Relaxed structures: Fm-3m Pt(110) on Pm-3m RbHgF3(110)

8 cells of Pt(110) on 3 of RbHgF3(110), with [001] along [1-11]; the film is strained by −0.3% and −0.3% in the plane and +0.8% along its normal. The learned potential PET-MAD placed the film on the substrate, for up to three pairs of terminations. DFT then relaxed up to 6 Å on each side of the interface, with the rest of the substrate held and the rest of the film rigid, and the same atoms of each slab alone.

The interface (F63Hg21Pt72Rb21), relaxed in r2SCAN+rVV10:
177
Lattice="4.5295 6.4057 0 -9.059 6.4057 0 0 0 48" pbc="T T F"
F -2.267 4.696 7.223
F 2.263 4.696 7.223
F -2.267 11.101 7.223
Hg -2.264 2.96 8.359
Hg -6.794 9.366 8.359
Hg -2.264 9.366 8.359
Rb -4.527 5.846 8.487
Rb 0.003 5.846 8.487
Rb -4.527 12.252 8.487
F 0.003 2.865 8.867
F -4.527 9.271 8.867
F 0.003 9.271 8.867
F -6.791 7.426 9.253
F -2.261 7.426 9.253
F 2.268 7.426 9.253
F -2.278 4.531 10.224
F 2.252 4.531 10.224
F -2.278 10.936 10.224
Hg -6.794 6.437 11.407
Hg -2.264 6.437 11.407
Hg 2.265 6.437 11.407
F 0.001 0.178 11.532
F -4.529 6.584 11.532
F 0.001 6.584 11.532
Rb -4.537 3.275 11.655
Rb -0.008 3.275 11.655
Rb -4.537 9.681 11.655
F -2.265 1.601 13.052
F -6.794 4.804 13.052
F -2.265 4.804 13.052
F 2.265 4.804 13.052
F -6.794 8.007 13.052
F -2.265 8.007 13.052
Rb 0 0 14.654
F -4.529 3.203 14.654
Hg -2.265 3.203 14.654
F 0 3.203 14.654
Hg 2.265 3.203 14.654
Rb -4.53 6.406 14.654
Rb 0 6.406 14.654
F -4.529 9.608 14.654
Hg -2.265 9.608 14.654
F -2.265 1.601 16.255
F -6.794 4.804 16.255
F -2.265 4.804 16.255
F 2.265 4.804 16.255
F -6.794 8.007 16.255
F -2.265 8.007 16.255
F 0 0 17.857
Rb -4.529 3.203 17.857
Rb 0 3.203 17.857
Hg -6.794 6.406 17.857
F -4.53 6.406 17.857
Hg -2.265 6.406 17.857
F 0 6.406 17.857
Hg 2.265 6.406 17.857
Rb -4.529 9.608 17.857
F -2.265 1.601 19.458
F -6.794 4.804 19.458
F -2.265 4.804 19.458
F 2.265 4.804 19.458
F -6.794 8.007 19.458
F -2.265 8.007 19.458
Rb 0 0 21.059
F -4.529 3.203 21.059
Hg -2.265 3.203 21.059
F 0 3.203 21.059
Hg 2.265 3.203 21.059
Rb -4.53 6.406 21.059
Rb 0 6.406 21.059
F -4.529 9.608 21.059
Hg -2.265 9.608 21.059
F -2.265 1.601 22.661
F -6.794 4.804 22.661
F -2.265 4.804 22.661
F 2.265 4.804 22.661
F -6.794 8.007 22.661
F -2.265 8.007 22.661
F 4.463 6.406 23.934
Rb -4.525 9.713 23.936
F -4.484 6.032 24.027
Rb 0.04 3.193 24.121
Rb -0.025 9.491 24.075
F 0.031 6.228 24.187
Hg -6.775 6.384 24.231
Hg -2.277 6.377 24.341
Hg 2.26 6.379 24.305
F -7.116 8.043 25.644
F 2.464 4.469 25.736
F -1.811 8.057 25.727
F -2.513 10.993 25.701
F -2.082 4.564 25.992
F 2.167 7.99 26.003
F -4.502 8.526 26.341
Rb -8.954 6.37 26.687
Rb -4.729 5.731 26.755
Rb 0.005 6.395 27.036
Hg -6.269 9.444 27.494
Hg -2.84 9.322 27.587
F -0.276 9.572 27.713
Hg -2.203 3.097 27.805
F 0.257 2.352 27.931
F -2.644 6.812 27.982
F 2.572 5.649 28.105
F -6.809 6.269 28.385
Pt -3.212 11.092 29.635
Pt 1.129 3.055 29.68
Pt -5.698 7.813 29.654
Pt -0.963 9.44 29.717
Pt -1.122 4.601 29.811
Pt 3.42 6.237 29.839
Pt -3.29 6.289 29.828
Pt 1.287 7.928 29.837
Pt -3.369 8.722 30.916
Pt -1.02 7.047 31.049
Pt -5.629 10.213 30.955
Pt -1.034 2.248 31.13
Pt -3.338 3.878 31.124
Pt 1.156 5.437 31.062
Pt -5.581 5.5 31.08
Pt -7.896 7.005 31.093
Pt -1.098 9.472 32.395
Pt 1.2 3.026 32.46
Pt -1.066 4.661 32.541
Pt 3.442 6.213 32.485
Pt -3.329 6.303 32.457
Pt 1.18 7.85 32.545
Pt -5.594 7.879 32.466
Pt -3.36 11.025 32.458
Pt -3.333 8.669 33.841
Pt -1.073 2.241 33.892
Pt -3.353 3.862 33.885
Pt 1.199 5.439 33.884
Pt -5.605 5.456 33.874
Pt -7.865 7.037 33.884
Pt -1.091 7.07 33.878
Pt -5.609 10.239 33.852
Pt 1.19 3.049 35.267
Pt -1.075 4.65 35.267
Pt -3.34 6.252 35.267
Pt 3.454 6.252 35.267
Pt -5.605 7.853 35.267
Pt 1.19 7.853 35.267
Pt -1.075 9.454 35.267
Pt -3.34 11.056 35.267
Pt -1.073 2.248 36.639
Pt -3.338 3.85 36.639
Pt -5.603 5.451 36.639
Pt 1.191 5.451 36.639
Pt -7.868 7.053 36.639
Pt -1.073 7.053 36.639
Pt -3.338 8.654 36.639
Pt -5.603 10.255 36.639
Pt 1.194 3.05 38.034
Pt -1.071 4.652 38.034
Pt -3.336 6.253 38.034
Pt 3.459 6.253 38.034
Pt -5.6 7.854 38.034
Pt 1.194 7.854 38.034
Pt -1.071 9.456 38.034
Pt -3.336 11.057 38.034
Pt -1.066 2.251 39.532
Pt -3.331 3.852 39.532
Pt -5.596 5.454 39.532
Pt 1.198 5.454 39.532
Pt -7.861 7.055 39.532
Pt -1.066 7.055 39.532
Pt -3.331 8.656 39.532
Pt -5.596 10.258 39.532
Pt 1.202 3.051 40.725
Pt -1.063 4.653 40.725
Pt -3.328 6.254 40.725
Pt 3.466 6.254 40.725
Pt -5.593 7.856 40.725
Pt 1.202 7.856 40.725
Pt -1.063 9.457 40.725
Pt -3.328 11.059 40.725

The strained slab of Fm-3m Pt(110) alone (Pt72), relaxed in r2SCAN+rVV10:
72
Lattice="4.5295 6.4057 0 -9.059 6.4057 0 0 0 24" pbc="T T F"
Pt 1.212 3.044 6.573
Pt -1.053 4.646 6.574
Pt -3.317 6.248 6.574
Pt 3.478 6.248 6.573
Pt -5.582 7.849 6.573
Pt 1.212 7.85 6.573
Pt -1.053 9.451 6.574
Pt -3.317 11.052 6.574
Pt -1.054 2.244 7.765
Pt -3.319 3.845 7.765
Pt -5.583 5.447 7.765
Pt 1.211 5.447 7.762
Pt -7.848 7.048 7.764
Pt -1.054 7.048 7.764
Pt -3.319 8.649 7.765
Pt -5.584 10.251 7.764
Pt 1.207 3.044 9.257
Pt -1.058 4.645 9.257
Pt -3.322 6.246 9.257
Pt 3.472 6.246 9.257
Pt -5.588 7.848 9.257
Pt 1.207 7.847 9.257
Pt -1.058 9.449 9.257
Pt -3.323 11.05 9.257
Pt -1.06 2.242 10.616
Pt -3.324 3.844 10.617
Pt -5.589 5.445 10.616
Pt 1.205 5.445 10.616
Pt -7.854 7.046 10.616
Pt -1.059 7.046 10.616
Pt -3.324 8.648 10.616
Pt -5.589 10.249 10.616
Pt 1.204 3.043 12.008
Pt -1.06 4.644 12.008
Pt -3.325 6.245 12.008
Pt 3.469 6.245 12.008
Pt -5.59 7.847 12.008
Pt 1.204 7.847 12.008
Pt -1.06 9.448 12.008
Pt -3.325 11.05 12.008
Pt -1.059 2.242 13.379
Pt -3.324 3.844 13.379
Pt -5.588 5.445 13.379
Pt 1.206 5.445 13.379
Pt -7.853 7.046 13.379
Pt -1.059 7.046 13.379
Pt -3.324 8.648 13.379
Pt -5.588 10.249 13.379
Pt 1.209 3.044 14.774
Pt -1.056 4.645 14.774
Pt -3.321 6.247 14.774
Pt 3.473 6.247 14.774
Pt -5.586 7.848 14.774
Pt 1.209 7.848 14.774
Pt -1.056 9.45 14.774
Pt -3.321 11.051 14.774
Pt -1.052 2.245 16.273
Pt -3.316 3.846 16.273
Pt -5.581 5.447 16.273
Pt 1.213 5.447 16.273
Pt -7.846 7.049 16.273
Pt -1.052 7.049 16.273
Pt -3.316 8.65 16.273
Pt -5.581 10.252 16.273
Pt 1.216 3.045 17.465
Pt -1.049 4.647 17.465
Pt -3.313 6.248 17.465
Pt 3.481 6.248 17.465
Pt -5.578 7.85 17.465
Pt 1.216 7.85 17.465
Pt -1.049 9.451 17.465
Pt -3.313 11.053 17.465
